Relaxed structures from a DFT study of N2O adsorbed on bare Ru(0001)

They can include metastable forms and reference structures, such as a clean host or a free molecule. Learned potentials proposed many of the starting structures, and made any amorphous part.

A slab (N2ORu64), relaxed in r2SCAN+rVV10 with the first 32 atoms held:
67
Lattice="10.788 0 0 -5.394 9.3427 0 0 0 23" pbc="T T F"
Ru 0 1.557 5
Ru 2.697 1.557 5
Ru 5.394 1.557 5
Ru 8.091 1.557 5
Ru -1.349 3.893 5
Ru 1.349 3.893 5
Ru 4.045 3.893 5
Ru 6.743 3.893 5
Ru -2.697 6.229 5
Ru 0 6.229 5
Ru 2.697 6.229 5
Ru 5.394 6.229 5
Ru -4.045 8.564 5
Ru -1.349 8.564 5
Ru 1.349 8.564 5
Ru 4.045 8.564 5
Ru 1.349 0.779 7.126
Ru 4.045 0.779 7.126
Ru 6.743 0.779 7.126
Ru 9.44 0.779 7.126
Ru 0 3.114 7.126
Ru 2.697 3.114 7.126
Ru 5.394 3.114 7.126
Ru 8.091 3.114 7.126
Ru -1.349 5.45 7.126
Ru 1.349 5.45 7.126
Ru 4.045 5.45 7.126
Ru 6.743 5.45 7.126
Ru -2.697 7.786 7.126
Ru 0 7.786 7.126
Ru 2.697 7.786 7.126
Ru 5.394 7.786 7.126
Ru 0.009 1.549 9.214
Ru 5.403 1.55 9.248
Ru -1.339 3.887 9.239
Ru 1.353 3.888 9.239
Ru 4.059 3.888 9.25
Ru 6.742 3.889 9.249
Ru 0.007 6.218 9.241
Ru -1.34 8.557 9.242
Ru 1.355 8.558 9.242
Ru 2.697 1.546 9.254
Ru 8.106 1.542 9.254
Ru -2.687 6.222 9.255
Ru 2.703 6.224 9.252
Ru 5.402 6.209 9.253
Ru -4.038 8.565 9.255
Ru 4.049 8.567 9.253
Ru 4.03 0.772 11.293
Ru 6.766 0.772 11.296
Ru 2.742 3.14 11.288
Ru 5.395 3.095 11.293
Ru 8.062 3.138 11.285
Ru 4.039 5.438 11.295
Ru 6.757 5.44 11.295
Ru -1.342 5.451 11.294
Ru 1.351 5.453 11.292
Ru 5.397 7.725 11.287
Ru -2.695 7.792 11.294
Ru 0.005 7.779 11.289
Ru 2.698 7.792 11.295
Ru 1.439 0.716 11.373
Ru 9.352 0.713 11.377
Ru 0.002 3.186 11.418
N 0.005 1.3 12.62
N 0.013 2.572 13.26
O 0.03 2.724 14.442

A slab (N2ORu64), relaxed in r2SCAN+rVV10 with the first 32 atoms held:
67
Lattice="10.788 0 0 -5.394 9.3427 0 0 0 23" pbc="T T F"
Ru 0 1.557 5
Ru 2.697 1.557 5
Ru 5.394 1.557 5
Ru 8.091 1.557 5
Ru -1.349 3.893 5
Ru 1.349 3.893 5
Ru 4.045 3.893 5
Ru 6.743 3.893 5
Ru -2.697 6.229 5
Ru 0 6.229 5
Ru 2.697 6.229 5
Ru 5.394 6.229 5
Ru -4.045 8.564 5
Ru -1.349 8.564 5
Ru 1.349 8.564 5
Ru 4.045 8.564 5
Ru 1.349 0.779 7.126
Ru 4.045 0.779 7.126
Ru 6.743 0.779 7.126
Ru 9.44 0.779 7.126
Ru 0 3.114 7.126
Ru 2.697 3.114 7.126
Ru 5.394 3.114 7.126
Ru 8.091 3.114 7.126
Ru -1.349 5.45 7.126
Ru 1.349 5.45 7.126
Ru 4.045 5.45 7.126
Ru 6.743 5.45 7.126
Ru -2.697 7.786 7.126
Ru 0 7.786 7.126
Ru 2.697 7.786 7.126
Ru 5.394 7.786 7.126
Ru 0.012 1.55 9.211
Ru 4.06 3.895 9.243
Ru -2.691 6.222 9.242
Ru 0.003 6.229 9.24
Ru 2.704 6.224 9.245
Ru 5.406 6.216 9.241
Ru -1.339 8.56 9.24
Ru 1.354 8.56 9.249
Ru 2.697 1.542 9.254
Ru 8.107 1.542 9.26
Ru 5.4 1.552 9.252
Ru -1.329 3.889 9.265
Ru 1.346 3.89 9.256
Ru 6.738 3.895 9.251
Ru -4.039 8.573 9.258
Ru 4.05 8.571 9.267
Ru 4.03 0.799 11.291
Ru 6.768 0.771 11.3
Ru 2.75 3.142 11.287
Ru 5.388 3.103 11.293
Ru 8.05 3.14 11.286
Ru -1.326 5.408 11.292
Ru 1.333 5.434 11.298
Ru 6.737 5.428 11.291
Ru 4.045 5.453 11.293
Ru 5.377 7.723 11.281
Ru 0.03 7.785 11.287
Ru 2.708 7.801 11.299
Ru 9.352 0.73 11.365
Ru 1.419 0.759 11.35
Ru 0.001 3.214 11.362
Ru -2.702 7.796 11.41
O -0.003 1.562 12.462
N -2.668 7.744 13.385
N -2.651 7.723 14.495

A slab (N2ORu64), relaxed in rev-vdW-DF2 with the first 32 atoms held:
67
Lattice="10.8452 0 0 -5.4226 9.3922 0 0 0 23.1219" pbc="T T F"
Ru 0 1.565 5.027
Ru 2.711 1.565 5.027
Ru 5.423 1.565 5.027
Ru 8.134 1.565 5.027
Ru -1.356 3.914 5.027
Ru 1.356 3.914 5.027
Ru 4.066 3.914 5.027
Ru 6.779 3.914 5.027
Ru -2.711 6.262 5.027
Ru 0 6.262 5.027
Ru 2.711 6.262 5.027
Ru 5.423 6.262 5.027
Ru -4.066 8.609 5.027
Ru -1.356 8.609 5.027
Ru 1.356 8.609 5.027
Ru 4.066 8.609 5.027
Ru 1.356 0.783 7.164
Ru 4.066 0.783 7.164
Ru 6.779 0.783 7.164
Ru 9.49 0.783 7.164
Ru 0 3.131 7.164
Ru 2.711 3.131 7.164
Ru 5.423 3.131 7.164
Ru 8.134 3.131 7.164
Ru -1.356 5.479 7.164
Ru 1.356 5.479 7.164
Ru 4.066 5.479 7.164
Ru 6.779 5.479 7.164
Ru -2.711 7.827 7.164
Ru 0 7.827 7.164
Ru 2.711 7.827 7.164
Ru 5.423 7.827 7.164
Ru -0.001 1.564 9.261
Ru 2.724 1.565 9.297
Ru 5.433 1.563 9.301
Ru 8.155 1.552 9.311
Ru -1.366 3.917 9.282
Ru 1.372 3.912 9.308
Ru 4.07 3.909 9.294
Ru 6.77 3.91 9.298
Ru 5.425 6.246 9.297
Ru -2.701 6.259 9.291
Ru 0.006 6.257 9.295
Ru 2.725 6.26 9.298
Ru -4.066 8.588 9.285
Ru -1.351 8.603 9.297
Ru 1.364 8.607 9.295
Ru 4.068 8.624 9.312
Ru 1.404 0.737 11.35
Ru -2.71 7.808 11.347
Ru 4.105 0.759 11.352
Ru 6.806 0.777 11.363
Ru 5.42 3.122 11.356
Ru 8.08 3.147 11.351
Ru -0.019 3.248 11.372
Ru -1.361 5.472 11.357
Ru 1.352 5.499 11.357
Ru 4.064 5.476 11.358
Ru 6.787 5.483 11.354
Ru 0.01 7.827 11.356
Ru 2.722 7.846 11.367
Ru 5.417 7.767 11.353
Ru 9.491 0.773 11.464
Ru 2.683 3.099 11.458
N 0.089 1.723 12.65
N 1.24 1.467 13.354
O 2.069 2.563 13.36

A slab (N2ORu64), relaxed in vdW-DF2 with the first 32 atoms held:
67
Lattice="11.1785 0 0 -5.5893 9.6809 0 0 0 23.8326" pbc="T T F"
Ru 0 1.613 5.181
Ru 2.795 1.613 5.181
Ru 5.589 1.613 5.181
Ru 8.384 1.613 5.181
Ru -1.398 4.034 5.181
Ru 1.398 4.034 5.181
Ru 4.191 4.034 5.181
Ru 6.987 4.034 5.181
Ru -2.795 6.455 5.181
Ru 0 6.455 5.181
Ru 2.795 6.455 5.181
Ru 5.589 6.455 5.181
Ru -4.191 8.874 5.181
Ru -1.398 8.874 5.181
Ru 1.398 8.874 5.181
Ru 4.191 8.874 5.181
Ru 1.398 0.807 7.384
Ru 4.191 0.807 7.384
Ru 6.987 0.807 7.384
Ru 9.782 0.807 7.384
Ru 0 3.227 7.384
Ru 2.795 3.227 7.384
Ru 5.589 3.227 7.384
Ru 8.384 3.227 7.384
Ru -1.398 5.647 7.384
Ru 1.398 5.647 7.384
Ru 4.191 5.647 7.384
Ru 6.987 5.647 7.384
Ru -2.795 8.068 7.384
Ru 0 8.068 7.384
Ru 2.795 8.068 7.384
Ru 5.589 8.068 7.384
Ru -0.001 1.613 9.544
Ru 2.81 1.615 9.586
Ru 5.599 1.613 9.586
Ru 8.408 1.598 9.6
Ru -1.41 4.037 9.568
Ru 1.417 4.032 9.596
Ru 4.191 4.028 9.578
Ru 6.975 4.032 9.582
Ru 5.59 6.437 9.582
Ru -2.786 6.453 9.574
Ru 0.005 6.451 9.579
Ru 2.809 6.455 9.583
Ru -4.191 8.849 9.569
Ru -1.392 8.867 9.581
Ru 1.405 8.873 9.58
Ru 4.191 8.893 9.599
Ru 1.453 0.744 11.685
Ru 4.235 0.778 11.697
Ru 7.018 0.802 11.71
Ru 5.582 3.219 11.701
Ru 8.319 3.245 11.696
Ru -0.024 3.375 11.726
Ru -1.408 5.643 11.704
Ru 4.185 5.643 11.703
Ru 1.391 5.673 11.703
Ru 6.997 5.655 11.7
Ru 5.581 8.002 11.697
Ru -2.796 8.05 11.692
Ru 0.009 8.069 11.701
Ru 2.808 8.097 11.714
Ru 9.778 0.792 11.825
Ru 2.762 3.192 11.823
N 0.095 1.812 13.043
N 1.195 1.558 13.757
O 2.094 2.681 13.751

A slab (N2ORu64), relaxed in rev-vdW-DF2 with the first 32 atoms held:
67
Lattice="10.8452 0 0 -5.4226 9.3922 0 0 0 23.1219" pbc="T T F"
Ru 0 1.565 5.027
Ru 2.711 1.565 5.027
Ru 5.423 1.565 5.027
Ru 8.134 1.565 5.027
Ru -1.356 3.914 5.027
Ru 1.356 3.914 5.027
Ru 4.066 3.914 5.027
Ru 6.779 3.914 5.027
Ru -2.711 6.262 5.027
Ru 0 6.262 5.027
Ru 2.711 6.262 5.027
Ru 5.423 6.262 5.027
Ru -4.066 8.609 5.027
Ru -1.356 8.609 5.027
Ru 1.356 8.609 5.027
Ru 4.066 8.609 5.027
Ru 1.356 0.783 7.164
Ru 4.066 0.783 7.164
Ru 6.779 0.783 7.164
Ru 9.49 0.783 7.164
Ru 0 3.131 7.164
Ru 2.711 3.131 7.164
Ru 5.423 3.131 7.164
Ru 8.134 3.131 7.164
Ru -1.356 5.479 7.164
Ru 1.356 5.479 7.164
Ru 4.066 5.479 7.164
Ru 6.779 5.479 7.164
Ru -2.711 7.827 7.164
Ru 0 7.827 7.164
Ru 2.711 7.827 7.164
Ru 5.423 7.827 7.164
Ru 0.011 1.559 9.261
Ru 2.71 1.551 9.301
Ru 5.428 1.561 9.3
Ru 8.148 1.551 9.307
Ru -1.338 3.911 9.312
Ru 1.352 3.91 9.304
Ru 4.078 3.916 9.29
Ru 6.773 3.916 9.297
Ru -2.706 6.255 9.291
Ru 0.001 6.263 9.288
Ru 2.717 6.257 9.294
Ru 5.433 6.252 9.288
Ru -4.062 8.619 9.307
Ru -1.347 8.606 9.289
Ru 1.358 8.605 9.297
Ru 4.071 8.617 9.314
Ru 2.763 3.158 11.348
Ru 8.091 3.157 11.347
Ru 0.029 7.826 11.349
Ru 5.404 7.764 11.344
Ru 9.404 0.736 11.425
Ru 1.424 0.766 11.41
Ru 4.052 0.804 11.352
Ru 6.801 0.777 11.36
Ru 5.417 3.119 11.352
Ru 0 3.228 11.421
Ru -1.334 5.439 11.353
Ru 1.341 5.464 11.358
Ru 4.064 5.484 11.353
Ru 6.773 5.458 11.351
Ru 2.721 7.84 11.359
Ru -2.717 7.837 11.468
O -0.005 1.57 12.533
N -2.678 7.785 13.445
N -2.66 7.763 14.564

A slab (N2ORu64), relaxed in vdW-DF2 with the first 32 atoms held:
67
Lattice="11.1785 0 0 -5.5893 9.6809 0 0 0 23.8326" pbc="T T F"
Ru 0 1.613 5.181
Ru 2.795 1.613 5.181
Ru 5.589 1.613 5.181
Ru 8.384 1.613 5.181
Ru -1.398 4.034 5.181
Ru 1.398 4.034 5.181
Ru 4.191 4.034 5.181
Ru 6.987 4.034 5.181
Ru -2.795 6.455 5.181
Ru 0 6.455 5.181
Ru 2.795 6.455 5.181
Ru 5.589 6.455 5.181
Ru -4.191 8.874 5.181
Ru -1.398 8.874 5.181
Ru 1.398 8.874 5.181
Ru 4.191 8.874 5.181
Ru 1.398 0.807 7.384
Ru 4.191 0.807 7.384
Ru 6.987 0.807 7.384
Ru 9.782 0.807 7.384
Ru 0 3.227 7.384
Ru 2.795 3.227 7.384
Ru 5.589 3.227 7.384
Ru 8.384 3.227 7.384
Ru -1.398 5.647 7.384
Ru 1.398 5.647 7.384
Ru 4.191 5.647 7.384
Ru 6.987 5.647 7.384
Ru -2.795 8.068 7.384
Ru 0 8.068 7.384
Ru 2.795 8.068 7.384
Ru 5.589 8.068 7.384
Ru 0.011 1.607 9.535
Ru 2.79 1.597 9.588
Ru 5.593 1.609 9.586
Ru 8.399 1.598 9.594
Ru -1.379 4.03 9.599
Ru 1.39 4.031 9.591
Ru 4.204 4.037 9.573
Ru 6.978 4.037 9.58
Ru 5.6 6.443 9.571
Ru -2.791 6.452 9.579
Ru 0 6.457 9.572
Ru 2.799 6.451 9.579
Ru -4.183 8.885 9.598
Ru -1.392 8.87 9.576
Ru 1.399 8.87 9.582
Ru 4.194 8.885 9.601
Ru 4.171 0.832 11.698
Ru 7.013 0.801 11.707
Ru 5.583 3.212 11.698
Ru 2.854 3.261 11.691
Ru 8.331 3.259 11.691
Ru -1.374 5.603 11.698
Ru 1.379 5.631 11.705
Ru 6.98 5.625 11.695
Ru 4.187 5.654 11.698
Ru 5.566 7.995 11.686
Ru 0.031 8.067 11.694
Ru 2.805 8.084 11.707
Ru 9.672 0.75 11.781
Ru 1.486 0.781 11.765
Ru -0.001 3.35 11.778
Ru -2.804 8.082 11.842
O -0.005 1.619 12.858
N -2.772 8.02 13.896
N -2.761 7.995 15.013
